Relaxed structures from a DFT study of interstitial H in amorphous In-Ga-Sn-Zn oxide (In:Ga:Sn:Zn = 2:1:1:2)

They can include metastable forms and reference structures, such as a clean host or a free molecule. Learned potentials proposed many of the starting structures, and made any amorphous part.

A periodic cell (Ga10HIn20O85Sn10Zn20, charge +1), relaxed in HSE06:
146
Lattice="12.0688 0 0 0 12.0688 0 0 0 12.0688" pbc="T T T"
O 3.53 8.909 0.042
O 4.736 1.738 0.326
In 0.996 11.886 0.292
O 5.599 4.264 0.459
O 5.517 11.149 0.678
O 0.463 1.857 0.833
O 9.551 1.933 0.809
Ga 0.653 8.031 0.813
O 7.533 8.922 0.842
O 2.587 4.179 0.887
O 10.862 11.699 0.858
O 0.965 9.848 1.011
O 8.941 4.553 1.211
Zn 5.936 7.821 1.29
O 2.946 11.665 1.424
O 4.033 6.426 1.452
O 9.907 9.008 1.782
Zn 1.676 2.892 1.943
O 11.956 6.721 1.879
Sn 3.02 9.606 1.858
In 10.824 5.002 2.028
Sn 10.913 1.236 2.141
Ga 5.237 5.138 2.053
O 6.78 6.185 2.208
In 5.137 1.859 2.337
In 2.076 5.857 2.343
Zn 11.484 10.442 2.328
O 1.99 7.973 2.437
Zn 8.528 3.209 2.531
Ga 8.253 9.352 2.524
O 4.914 9.015 2.618
Zn 5.649 10.852 2.609
O 0.422 0.101 2.788
O 7.566 10.999 2.837
O 7.183 1.901 2.97
O 0.668 4.315 2.957
O 2.979 2.175 3.149
O 10.582 3.022 3.098
Zn 10.842 7.833 3.062
O 5.202 3.731 3.24
In 2.341 0.21 3.602
O 4.764 0.218 3.579
O 9.845 6.29 3.598
O 9.824 0.424 3.71
O 2.588 10.228 3.734
Ga 7.995 0.452 3.771
O 3.29 5.218 3.941
O 7.675 8.34 3.917
Sn 7.804 6.312 4.002
O 11.581 9.372 3.988
O 8.101 4.245 4.273
Ga 3.538 3.431 4.439
Ga 11.967 3.515 4.458
In 1.502 8.664 4.547
O 0.847 6.693 4.712
In 5.225 8.43 4.697
Zn 6.469 3.226 4.75
O 5.96 6.482 4.893
O 0.295 1.849 5.064
Zn 11.117 6.352 5.34
Ga 5.178 0.282 5.415
O 7.104 0.417 5.38
Zn 10.646 0.999 5.457
O 4.805 2.416 5.506
O 3.34 7.923 5.538
O 5.442 10.334 5.501
Zn 10.645 9.894 5.62
O 2.672 0.442 5.663
O 2.017 3.672 5.68
O 10.934 4.468 5.657
In 2.456 5.869 5.729
O 8.433 6.17 6.039
Zn 7.274 10.567 6.016
Sn 8.978 4.104 6.213
O 9.247 2.109 6.274
O 8.913 9.763 6.383
O 11.435 11.536 6.411
O 10.937 7.928 6.455
H 0.575 10.342 6.468
O 1.233 9.604 6.579
Sn 1.602 1.876 6.675
O 6.826 3.919 6.658
Zn 8.916 7.859 6.819
In 6.185 5.911 6.933
Zn 2.711 11.042 6.942
O 4.882 0.426 7.284
O 3.96 5.478 7.276
O 5.702 7.875 7.481
Zn 8.322 1.033 7.627
In 5.189 2.546 7.699
O 1.695 6.833 7.653
In 3.644 7.834 7.655
O 11.997 1.958 7.866
O 2.987 2.634 8.031
Sn 0.14 8.148 8.007
O 7.332 11.272 7.963
O 1.665 0.147 8.15
O 9.463 4.407 8.174
O 3.781 10.062 8.242
Sn 11.686 12.002 8.381
O 11.11 9.886 8.538
O 7.081 2.116 8.616
Sn 5.486 11.126 8.643
Zn 11.029 3.419 8.659
In 2.592 4.679 8.679
O 8.33 8.186 8.666
In 8.977 10.152 8.715
O 9.72 0.162 8.856
O 7.075 5.812 8.895
Zn 7.704 3.98 9.025
O 11.054 6.861 9.068
Zn 9.104 6.497 9.361
Zn 2.872 1.05 9.494
O 0.655 4.468 9.51
In 6.344 7.711 9.556
O 1.115 8.839 9.648
O 3.918 7.799 9.726
O 5.039 3.114 9.872
O 6.124 9.779 10.003
O 4.91 0.321 10.09
In 2.908 9.619 10.198
O 10.657 2.492 10.478
O 3.426 5.194 10.5
Zn 11.562 9.717 10.508
O 11.86 11.73 10.466
In 6.542 1.913 10.681
In 12.041 6.204 10.716
O 2.416 2.354 10.854
O 9.178 9.966 10.925
O 2.616 11.555 10.929
O 7.934 3.648 10.956
In 9.904 0.47 11.141
O 7.818 0.402 11.189
In 0.532 3.098 11.175
O 8.733 6.767 11.305
Sn 3.95 3.545 11.547
Sn 3.734 6.887 11.538
O 5.801 7 11.518
O 11.252 8.135 11.64
In 7.159 10.574 11.64
Ga 9.587 3.481 11.796
O 1.652 6.858 11.821
Ga 4.153 12.052 11.943
O 11.295 4.615 11.971
Zn 7.349 5.43 12.018
Ga 9.351 8.372 12.012

A periodic cell (Ga10HIn20O85Sn10Zn20, charge +1), relaxed in r2SCAN:
146
Lattice="12.0688 0 0 0 12.0688 0 0 0 12.0688" pbc="T T T"
O 3.574 8.919 0.01
O 4.731 1.728 0.286
In 0.985 11.918 0.256
O 5.523 4.225 0.499
O 2.367 4.161 0.731
O 5.447 11.128 0.729
Ga 0.651 8.045 0.82
O 0.438 1.862 0.859
O 9.541 1.995 0.855
O 7.531 8.893 0.893
O 10.839 11.717 0.891
O 0.973 9.866 0.962
O 8.919 4.605 1.24
Zn 5.925 7.814 1.295
O 3.981 6.369 1.432
O 2.909 11.707 1.387
O 9.902 8.994 1.834
Sn 3.037 9.632 1.818
O 11.967 6.722 1.891
Zn 1.657 2.883 1.965
In 10.82 4.993 2.082
Ga 5.211 5.132 2.097
Sn 10.911 1.257 2.187
O 6.766 6.173 2.185
In 5.159 1.865 2.295
In 2.028 5.858 2.316
Zn 11.493 10.448 2.303
O 2.012 7.987 2.398
Zn 8.533 3.208 2.52
O 4.921 8.983 2.604
Ga 8.249 9.345 2.584
Zn 5.604 10.837 2.681
O 0.406 0.093 2.838
O 7.528 10.992 2.833
O 7.188 1.902 2.924
O 0.676 4.301 2.975
O 2.986 2.193 3.122
Zn 10.873 7.836 3.107
O 10.588 3.035 3.172
O 5.238 3.711 3.275
In 2.349 0.214 3.586
O 4.728 0.244 3.565
O 9.85 6.304 3.619
O 9.781 0.439 3.713
O 2.656 10.234 3.716
Ga 7.956 0.454 3.763
O 3.308 5.203 3.879
O 7.598 8.322 3.95
O 11.731 9.354 3.905
Sn 7.797 6.276 3.998
O 8.115 4.223 4.289
Ga 3.564 3.431 4.416
Ga 0.003 3.523 4.54
In 1.62 8.614 4.518
O 0.886 6.645 4.687
In 5.302 8.409 4.688
Zn 6.503 3.152 4.786
O 5.939 6.404 4.862
O 0.28 1.788 5.091
Zn 11.154 6.355 5.338
Ga 5.04 0.33 5.437
O 7.016 0.5 5.35
Zn 10.555 1.086 5.426
O 4.767 2.43 5.528
O 3.41 7.862 5.502
O 5.394 10.355 5.472
O 1.948 3.658 5.619
O 2.734 0.387 5.676
O 10.974 4.481 5.701
In 2.51 5.836 5.71
Zn 11.337 9.913 5.694
O 8.949 9.873 5.925
Zn 7.206 10.647 5.944
O 8.437 6.223 6.049
Sn 8.995 4.148 6.245
O 9.208 2.151 6.322
O 10.941 7.97 6.397
H 9.469 10.586 6.357
O 1.179 9.435 6.544
O 11.004 11.605 6.495
Sn 1.59 1.838 6.692
O 6.838 3.911 6.675
Zn 8.984 7.989 6.718
In 6.192 5.913 6.92
Zn 2.468 10.89 6.883
O 4.013 5.387 7.237
O 4.925 0.485 7.322
O 5.716 7.901 7.439
In 3.648 7.878 7.622
Zn 8.33 1.056 7.673
In 5.192 2.607 7.724
O 1.745 6.75 7.68
O 11.959 1.966 7.891
O 7.387 11.233 7.876
O 2.944 2.63 8.034
Sn 0.186 8.173 7.96
O 1.591 0.105 8.097
O 9.474 4.464 8.226
O 3.76 10.085 8.2
Sn 11.602 12.014 8.403
O 8.359 8.234 8.536
In 2.541 4.734 8.641
O 11.035 9.894 8.56
Sn 5.505 11.126 8.606
O 7.103 2.131 8.665
Zn 11.031 3.436 8.717
O 7.092 5.833 8.887
O 9.648 0.194 8.98
O 11.061 6.901 9.014
In 8.901 10.179 8.961
Zn 7.711 3.993 9.061
Zn 9.115 6.51 9.266
Zn 2.83 1.023 9.447
O 0.627 4.487 9.532
In 6.357 7.712 9.548
O 1.114 8.845 9.637
O 3.972 7.812 9.701
O 5.03 3.127 9.862
O 6.269 9.802 9.966
O 4.946 0.284 10.101
In 2.918 9.626 10.171
O 10.669 2.533 10.527
O 3.421 5.202 10.463
Zn 11.58 9.714 10.515
O 11.839 11.722 10.485
In 6.524 1.923 10.72
In 12.007 6.243 10.7
O 2.402 2.287 10.84
O 2.607 11.562 10.874
O 7.911 3.692 10.997
O 9.159 9.981 11.05
In 9.893 0.536 11.206
O 8.702 6.807 11.232
O 7.796 0.413 11.274
In 0.587 3.193 11.264
Sn 3.902 3.536 11.519
Sn 3.73 6.883 11.521
O 5.811 6.98 11.53
O 11.234 8.146 11.652
In 7.129 10.59 11.747
Ga 9.589 3.54 11.814
O 1.645 6.894 11.793
Ga 4.135 12.054 11.912
O 11.262 4.677 11.999
Zn 7.338 5.461 12.034
Ga 9.334 8.351 12.062

A periodic cell (Ga10HIn20O85Sn10Zn20, charge +1), relaxed in HSE06:
146
Lattice="12.0688 0 0 0 12.0688 0 0 0 12.0688" pbc="T T T"
O 3.548 8.918 0.018
O 4.72 1.74 0.309
In 0.984 11.9 0.269
O 5.56 4.245 0.456
O 5.456 11.139 0.714
O 0.454 1.855 0.843
O 9.56 1.971 0.835
O 2.467 4.171 0.795
Ga 0.66 8.03 0.815
O 7.523 8.911 0.88
O 10.86 11.718 0.89
O 0.973 9.851 0.979
O 8.942 4.585 1.228
Zn 5.93 7.811 1.294
O 4.007 6.381 1.429
O 2.911 11.682 1.395
O 9.894 8.998 1.825
Sn 3.023 9.62 1.825
O 11.976 6.712 1.886
Zn 1.669 2.884 1.952
In 10.831 4.996 2.065
Ga 5.237 5.125 2.054
Sn 10.921 1.258 2.171
O 6.774 6.175 2.202
In 5.144 1.86 2.314
In 2.063 5.845 2.333
Zn 11.51 10.454 2.322
O 2.019 7.967 2.402
Zn 8.543 3.215 2.537
O 4.907 8.992 2.603
Ga 8.243 9.35 2.567
Zn 5.609 10.839 2.659
O 0.414 0.111 2.833
O 7.532 10.995 2.828
O 7.179 1.911 2.92
O 0.681 4.303 2.97
O 2.974 2.174 3.139
O 10.598 3.039 3.133
Zn 10.872 7.837 3.081
O 5.21 3.718 3.243
In 2.347 0.202 3.601
O 4.731 0.238 3.575
O 9.849 6.307 3.606
Ga 7.958 0.461 3.74
O 9.78 0.466 3.69
O 2.632 10.223 3.711
O 3.295 5.197 3.92
O 7.603 8.326 3.929
O 11.731 9.341 3.915
Sn 7.805 6.297 4.005
O 8.104 4.245 4.288
Ga 3.537 3.42 4.425
Ga 12.056 3.525 4.523
In 1.617 8.602 4.527
O 0.889 6.648 4.716
In 5.279 8.409 4.673
Zn 6.47 3.219 4.774
O 5.961 6.439 4.887
O 0.256 1.808 5.099
O 7.044 0.467 5.337
Zn 11.148 6.352 5.337
Ga 5.101 0.311 5.427
Zn 10.542 1.082 5.428
O 4.774 2.434 5.52
O 3.408 7.864 5.519
O 5.413 10.335 5.463
O 1.945 3.647 5.634
O 2.671 0.392 5.685
O 10.95 4.476 5.675
In 2.501 5.834 5.734
Zn 11.346 9.897 5.714
O 8.451 6.223 6.041
O 8.962 9.863 5.953
Zn 7.221 10.629 5.957
Sn 8.983 4.153 6.235
O 9.191 2.163 6.314
O 10.954 7.954 6.424
H 9.487 10.583 6.36
O 10.995 11.601 6.503
O 1.175 9.428 6.551
Sn 1.571 1.84 6.688
O 6.83 3.937 6.674
Zn 9 7.978 6.739
In 6.183 5.922 6.933
Zn 2.45 10.898 6.904
O 4.934 0.471 7.3
O 3.994 5.385 7.252
O 5.692 7.883 7.478
In 3.635 7.88 7.636
Zn 8.326 1.06 7.673
In 5.175 2.587 7.715
O 1.746 6.762 7.694
O 11.957 1.954 7.888
O 7.374 11.225 7.893
O 2.936 2.622 8.026
Sn 0.195 8.168 7.972
O 1.571 0.108 8.116
O 9.47 4.454 8.2
O 3.762 10.093 8.216
Sn 11.595 12.008 8.403
O 8.353 8.249 8.546
O 7.081 2.137 8.644
O 11.032 9.896 8.559
Sn 5.496 11.131 8.611
Zn 11.026 3.434 8.698
In 2.556 4.717 8.663
O 7.097 5.85 8.892
O 9.649 0.188 8.978
Zn 7.711 4.002 9.043
O 11.075 6.907 9.039
In 8.907 10.184 8.955
Zn 9.113 6.542 9.293
Zn 2.804 1.037 9.46
O 0.638 4.482 9.53
In 6.34 7.721 9.549
O 1.121 8.876 9.623
O 3.945 7.821 9.712
O 5.024 3.109 9.863
O 6.246 9.804 9.965
O 4.947 0.287 10.099
In 2.917 9.635 10.182
O 10.666 2.524 10.514
O 3.431 5.204 10.475
Zn 11.582 9.71 10.508
O 11.834 11.726 10.485
In 6.53 1.918 10.694
In 12.016 6.226 10.706
O 2.401 2.333 10.839
O 2.608 11.571 10.891
O 7.926 3.674 10.976
O 9.149 9.982 11.04
In 9.894 0.523 11.206
In 0.557 3.155 11.228
O 7.797 0.413 11.257
O 8.712 6.811 11.254
Sn 3.92 3.543 11.525
Sn 3.728 6.889 11.523
O 5.798 7 11.517
O 11.24 8.143 11.654
In 7.12 10.593 11.724
Ga 9.59 3.52 11.811
O 1.647 6.89 11.778
Ga 4.135 12.065 11.922
O 11.283 4.656 11.989
Zn 7.349 5.45 12.005
Ga 9.34 8.364 12.061

A periodic cell (Ga10HIn20O85Sn10Zn20, charge +1), relaxed in r2SCAN:
146
Lattice="12.0688 0 0 0 12.0688 0 0 0 12.0688" pbc="T T T"
O 3.565 8.886 0.01
Zn 7.436 5.587 0.068
O 4.762 1.624 0.241
In 1.027 11.923 0.171
O 5.473 11.011 0.646
O 2.161 4.166 0.671
O 9.54 1.94 0.776
Ga 0.642 8.1 0.809
O 7.547 8.858 0.825
O 5.147 3.991 0.938
O 0.454 1.815 0.958
O 0.971 9.915 1.026
O 10.943 11.71 0.976
O 8.89 4.599 1.248
Zn 5.9 7.793 1.277
O 3.952 6.432 1.417
O 2.924 11.677 1.401
O 9.915 9.005 1.805
Sn 3.065 9.588 1.843
O 11.931 6.779 1.877
Zn 1.645 2.923 2.042
In 10.793 5.054 2.028
Sn 10.865 1.293 2.15
In 5.253 2.087 2.206
In 1.966 5.901 2.245
O 6.702 6.121 2.181
Zn 11.484 10.414 2.333
Ga 5.027 5.204 2.401
O 1.963 8.018 2.432
Ga 8.239 9.313 2.518
Zn 8.503 3.282 2.587
O 4.963 9.011 2.606
Zn 5.652 10.891 2.589
O 7.266 1.865 2.782
O 7.578 10.975 2.807
O 0.628 4.351 2.986
O 3.082 2.24 3.059
O 10.541 3.074 3.112
Zn 10.856 7.867 3.132
O 0.438 0.223 3.154
In 2.643 0.217 3.528
O 4.861 0.322 3.534
O 5.382 3.725 3.539
O 9.848 6.308 3.608
Ga 7.997 0.455 3.687
O 9.83 0.473 3.741
O 3.38 5.161 3.691
O 2.679 10.231 3.739
O 7.636 8.309 3.919
Sn 7.793 6.254 3.986
O 11.654 9.408 3.996
H 0.257 0.499 4.081
O 8.153 4.214 4.339
Ga 3.66 3.378 4.454
Ga 11.917 3.567 4.479
In 1.573 8.656 4.579
O 0.94 6.634 4.673
In 5.371 8.457 4.716
O 5.929 6.408 4.813
Zn 6.595 3.055 4.933
O 0.186 1.901 5.118
O 7.145 0.564 5.324
Zn 11.211 6.369 5.339
Ga 5.217 0.342 5.43
O 3.458 7.805 5.383
O 5.55 10.411 5.466
O 2.603 0.43 5.639
Zn 10.488 1.104 5.563
O 4.803 2.34 5.597
O 2.073 3.643 5.559
In 2.608 5.806 5.627
O 10.948 4.518 5.734
Zn 10.834 9.963 5.713
O 8.403 6.219 6.049
Zn 7.382 10.684 5.983
Sn 8.98 4.202 6.327
O 8.994 9.817 6.342
O 9.204 2.205 6.43
O 10.98 7.953 6.403
O 11.378 11.677 6.394
Sn 1.581 1.895 6.675
O 6.871 3.921 6.718
Zn 8.944 7.915 6.745
O 1.508 9.257 6.686
In 6.108 5.898 6.886
Zn 2.435 10.972 6.871
O 4.062 5.16 7.141
O 4.912 0.476 7.291
O 5.616 7.905 7.347
In 3.528 8.042 7.515
O 1.806 6.655 7.644
Zn 8.301 1.093 7.758
In 5.117 2.634 7.761
O 11.977 2.016 7.894
Sn 0.238 8.151 7.941
O 7.364 11.309 7.941
O 1.637 0.151 8.144
O 2.908 2.648 8.079
O 3.744 10.122 8.194
O 9.451 4.519 8.318
Sn 11.666 12.042 8.363
O 11.155 9.918 8.497
In 2.554 4.781 8.632
O 8.32 8.178 8.607
Sn 5.484 11.13 8.578
O 7.041 2.173 8.702
Zn 11.043 3.473 8.748
In 9.001 10.145 8.69
O 9.705 0.185 8.901
O 6.988 5.827 8.85
O 11.09 6.917 9.011
Zn 7.627 4.033 9.122
Zn 9.13 6.489 9.281
Zn 2.872 1.027 9.464
In 6.284 7.699 9.478
O 0.639 4.486 9.574
O 3.951 7.74 9.641
O 1.149 8.774 9.657
O 4.968 3.126 9.946
O 6.103 9.756 9.95
O 4.903 0.289 10.056
In 2.96 9.579 10.156
Zn 11.601 9.713 10.447
O 10.649 2.532 10.524
O 3.391 5.156 10.506
O 11.83 11.73 10.484
In 6.467 1.886 10.74
In 12.018 6.252 10.704
O 2.333 2.164 10.94
O 9.182 9.986 10.918
O 2.629 11.493 10.882
In 9.887 0.49 11.15
O 7.812 3.725 11.07
O 7.794 0.387 11.219
In 0.56 3.2 11.32
O 8.807 6.779 11.256
Sn 3.732 6.859 11.504
O 5.831 6.905 11.519
Sn 3.797 3.47 11.585
O 11.26 8.192 11.627
In 7.149 10.531 11.61
Ga 9.532 3.522 11.796
O 1.634 6.888 11.842
Ga 4.164 11.983 11.896
O 11.2 4.683 11.987
Ga 9.368 8.39 11.997

A periodic cell (Ga10HIn20O85Sn10Zn20, charge +1), relaxed in HSE06:
146
Lattice="12.0688 0 0 0 12.0688 0 0 0 12.0688" pbc="T T T"
Zn 7.448 5.579 0.043
O 3.546 8.877 0.021
O 4.762 1.616 0.244
In 1.021 11.908 0.182
O 5.482 11.012 0.63
O 9.563 1.916 0.746
O 2.164 4.158 0.673
Ga 0.65 8.088 0.8
O 7.545 8.87 0.811
O 0.457 1.81 0.937
O 5.133 3.972 0.94
O 0.973 9.902 1.036
O 10.971 11.703 0.991
O 8.892 4.582 1.229
Zn 5.909 7.787 1.277
O 3.933 6.408 1.41
O 2.928 11.653 1.412
O 9.91 9.004 1.797
Sn 3.049 9.578 1.846
O 11.941 6.768 1.87
Zn 1.647 2.914 2.042
In 10.785 5.063 2.001
Sn 10.873 1.292 2.13
In 5.249 2.079 2.206
O 6.683 6.117 2.213
In 1.965 5.892 2.265
Zn 11.49 10.413 2.349
Ga 5.017 5.19 2.389
O 1.965 8.003 2.434
Ga 8.236 9.314 2.501
Zn 8.489 3.295 2.598
O 4.946 9.012 2.599
Zn 5.655 10.888 2.57
O 7.262 1.859 2.747
O 7.581 10.973 2.796
O 0.617 4.346 2.983
O 3.083 2.223 3.065
O 10.531 3.079 3.07
Zn 10.853 7.864 3.111
O 0.454 0.306 3.167
In 2.647 0.204 3.543
O 4.862 0.315 3.541
O 5.362 3.713 3.534
O 9.841 6.306 3.586
Ga 7.999 0.46 3.657
O 9.829 0.501 3.714
O 3.378 5.155 3.699
O 2.657 10.221 3.732
O 7.633 8.305 3.891
Sn 7.795 6.268 4
O 11.655 9.395 4
H 0.297 0.67 4.072
O 8.139 4.231 4.342
Ga 11.855 3.568 4.445
Ga 3.656 3.358 4.46
In 1.572 8.65 4.589
O 0.954 6.633 4.688
In 5.348 8.454 4.689
O 5.953 6.439 4.856
Zn 6.567 3.13 4.956
O 0.171 1.934 5.121
O 7.176 0.518 5.306
Zn 11.221 6.369 5.346
Ga 5.269 0.322 5.416
O 3.458 7.811 5.405
O 5.566 10.382 5.445
O 2.554 0.441 5.645
Zn 10.478 1.106 5.554
O 4.829 2.333 5.61
O 2.117 3.635 5.585
In 2.618 5.806 5.629
O 10.923 4.52 5.712
Zn 10.852 9.959 5.732
O 8.432 6.221 6.039
Zn 7.393 10.656 5.981
Sn 8.973 4.212 6.331
O 9.19 2.219 6.42
O 11.001 7.945 6.42
O 9.007 9.804 6.352
O 11.355 11.689 6.409
Sn 1.575 1.908 6.673
O 6.883 3.957 6.739
O 1.488 9.265 6.678
Zn 8.967 7.908 6.766
In 6.1 5.912 6.917
Zn 2.424 10.976 6.889
O 4.043 5.214 7.157
O 4.918 0.433 7.268
O 5.606 7.895 7.406
In 3.533 8.027 7.536
O 1.806 6.674 7.661
Zn 8.296 1.09 7.751
In 5.097 2.569 7.775
O 11.986 2.015 7.884
Sn 0.25 8.157 7.948
O 7.356 11.292 7.945
O 2.909 2.649 8.075
O 1.621 0.151 8.159
O 3.744 10.109 8.21
O 9.454 4.513 8.308
Sn 11.661 12.045 8.363
O 11.152 9.927 8.495
In 2.566 4.788 8.644
O 8.326 8.186 8.618
Sn 5.481 11.113 8.581
O 7.017 2.163 8.687
Zn 11.055 3.475 8.749
In 9.004 10.146 8.682
O 9.707 0.186 8.898
O 6.997 5.84 8.867
O 11.108 6.927 9.023
Zn 7.62 4.029 9.104
Zn 9.134 6.502 9.295
Zn 2.846 1.021 9.477
In 6.282 7.7 9.495
O 0.657 4.489 9.581
O 1.149 8.808 9.646
O 3.938 7.744 9.668
O 4.896 0.276 10.044
O 4.967 3.106 9.954
O 6.112 9.755 9.951
In 2.956 9.576 10.17
Zn 11.592 9.714 10.44
O 10.664 2.539 10.519
O 3.407 5.151 10.514
O 11.82 11.739 10.488
In 6.466 1.875 10.73
In 12.023 6.246 10.702
O 2.337 2.183 10.936
O 9.179 9.987 10.912
O 2.625 11.487 10.903
In 9.89 0.498 11.131
O 7.82 3.706 11.052
O 7.799 0.388 11.204
In 0.567 3.205 11.324
O 8.814 6.787 11.268
Sn 3.725 6.854 11.51
O 5.82 6.9 11.525
Sn 3.797 3.465 11.585
O 11.265 8.192 11.629
In 7.153 10.537 11.597
Ga 9.535 3.506 11.786
O 1.631 6.893 11.815
Ga 4.162 11.979 11.903
O 11.201 4.683 11.976
Ga 9.374 8.4 11.993

A periodic cell (Ga10HIn20O85Sn10Zn20, charge -1), relaxed in r2SCAN:
146
Lattice="12.0688 0 0 0 12.0688 0 0 0 12.0688" pbc="T T T"
O 3.329 8.806 0.128
O 4.606 1.776 0.214
O 5.616 4.306 0.364
In 0.971 11.87 0.354
O 0.431 1.874 0.788
O 9.528 1.94 0.794
Ga 0.63 8.021 0.823
O 2.675 4.202 0.938
O 7.441 8.979 0.876
O 10.795 11.681 0.917
O 5.776 11.688 1.012
O 0.914 9.826 1.094
O 8.916 4.574 1.195
Zn 5.894 7.773 1.311
O 4.076 6.445 1.439
O 3.023 11.556 1.439
O 9.859 8.969 1.801
Zn 1.682 2.879 1.861
O 11.904 6.742 1.897
In 10.822 4.984 2.046
Ga 5.215 5.067 2.013
Sn 2.989 9.553 1.958
Sn 10.918 1.261 2.148
In 5.278 1.646 2.164
O 6.764 6.144 2.181
In 2.104 5.847 2.332
Zn 11.456 10.442 2.385
Zn 8.55 3.195 2.488
O 1.964 7.928 2.533
O 4.918 9.014 2.632
Ga 8.221 9.322 2.557
O 0.475 0.095 2.706
Zn 5.654 10.813 2.797
O 7.256 1.859 2.943
O 0.696 4.309 2.91
O 2.918 2.119 3.084
O 10.591 3.035 3.098
O 5.232 3.57 3.092
Zn 10.837 7.839 3.112
O 7.579 10.92 3.083
In 2.362 0.183 3.632
O 4.727 0.231 3.645
O 9.852 6.278 3.609
O 9.875 0.408 3.728
Ga 8.053 0.458 3.819
O 2.566 10.193 3.838
O 3.389 5.154 3.878
O 7.608 8.284 3.928
Sn 7.803 6.256 3.976
O 11.61 9.357 4.023
O 8.118 4.208 4.224
Ga 3.579 3.354 4.297
Ga 0.092 3.56 4.517
Zn 6.477 3.182 4.681
In 1.517 8.585 4.664
O 0.929 6.573 4.771
In 5.329 8.386 4.752
O 5.959 6.379 4.867
O 0.285 1.806 5.012
O 7.117 0.509 5.402
Zn 11.177 6.329 5.364
Ga 5.178 0.342 5.452
Zn 10.627 1.051 5.479
O 4.785 2.448 5.452
O 3.439 7.781 5.48
O 5.508 10.346 5.458
O 1.922 3.651 5.56
O 2.647 0.394 5.707
O 10.974 4.449 5.659
In 2.623 5.771 5.739
Zn 10.804 9.936 5.73
Zn 7.346 10.595 5.938
O 8.466 6.187 6.01
Sn 8.985 4.131 6.189
O 9.257 2.143 6.301
O 8.974 9.771 6.325
O 11.018 7.926 6.447
O 11.412 11.618 6.417
O 6.874 3.928 6.579
Sn 1.545 1.836 6.667
Zn 8.978 7.882 6.751
O 1.537 9.235 6.779
In 6.119 5.888 6.926
Zn 2.442 10.97 6.945
O 4.11 5.014 7.203
O 4.913 0.562 7.272
O 5.575 7.872 7.41
Zn 8.263 1.062 7.592
In 5.099 2.748 7.637
In 3.492 8.116 7.616
O 1.843 6.636 7.732
O 11.931 1.977 7.859
O 7.345 11.323 7.853
O 2.879 2.62 8.006
Sn 0.233 8.162 8.022
O 1.598 0.149 8.182
O 9.447 4.506 8.176
O 3.783 10.216 8.267
Sn 11.628 11.991 8.389
O 11.098 9.873 8.546
O 7.048 2.188 8.568
Zn 10.979 3.452 8.613
O 8.324 8.168 8.585
Sn 5.51 11.244 8.611
In 2.523 4.69 8.661
In 8.9 10.156 8.754
O 9.66 0.158 8.859
O 7.026 5.838 8.875
Zn 7.68 4.012 8.99
O 11.072 6.909 9.054
Zn 9.098 6.501 9.302
Zn 2.851 1.099 9.493
O 0.546 4.481 9.474
In 6.29 7.763 9.495
O 3.948 7.914 9.709
O 1.188 8.863 9.706
O 5.006 3.239 9.797
O 6.387 9.868 9.874
O 4.892 0.455 10.02
In 2.971 9.772 10.294
O 10.564 2.49 10.43
O 3.375 5.259 10.462
Zn 11.587 9.719 10.502
O 11.791 11.724 10.499
In 6.472 1.974 10.618
O 2.36 2.517 10.736
In 11.996 6.193 10.725
O 7.908 3.7 10.923
O 2.49 11.748 10.948
O 9.143 10.014 10.974
O 7.76 0.445 11.107
In 0.437 3.058 11.091
In 9.848 0.439 11.151
O 8.716 6.805 11.267
H 4.604 10.459 11.286
Sn 3.922 3.595 11.5
Sn 3.702 6.92 11.508
O 5.787 7.065 11.488
O 11.233 8.156 11.635
In 7.067 10.662 11.714
Ga 9.546 3.494 11.777
O 1.598 6.774 11.884
Ga 4.208 11.954 11.929
O 11.26 4.596 11.972
Zn 7.316 5.465 11.969
Ga 9.33 8.405 12.006
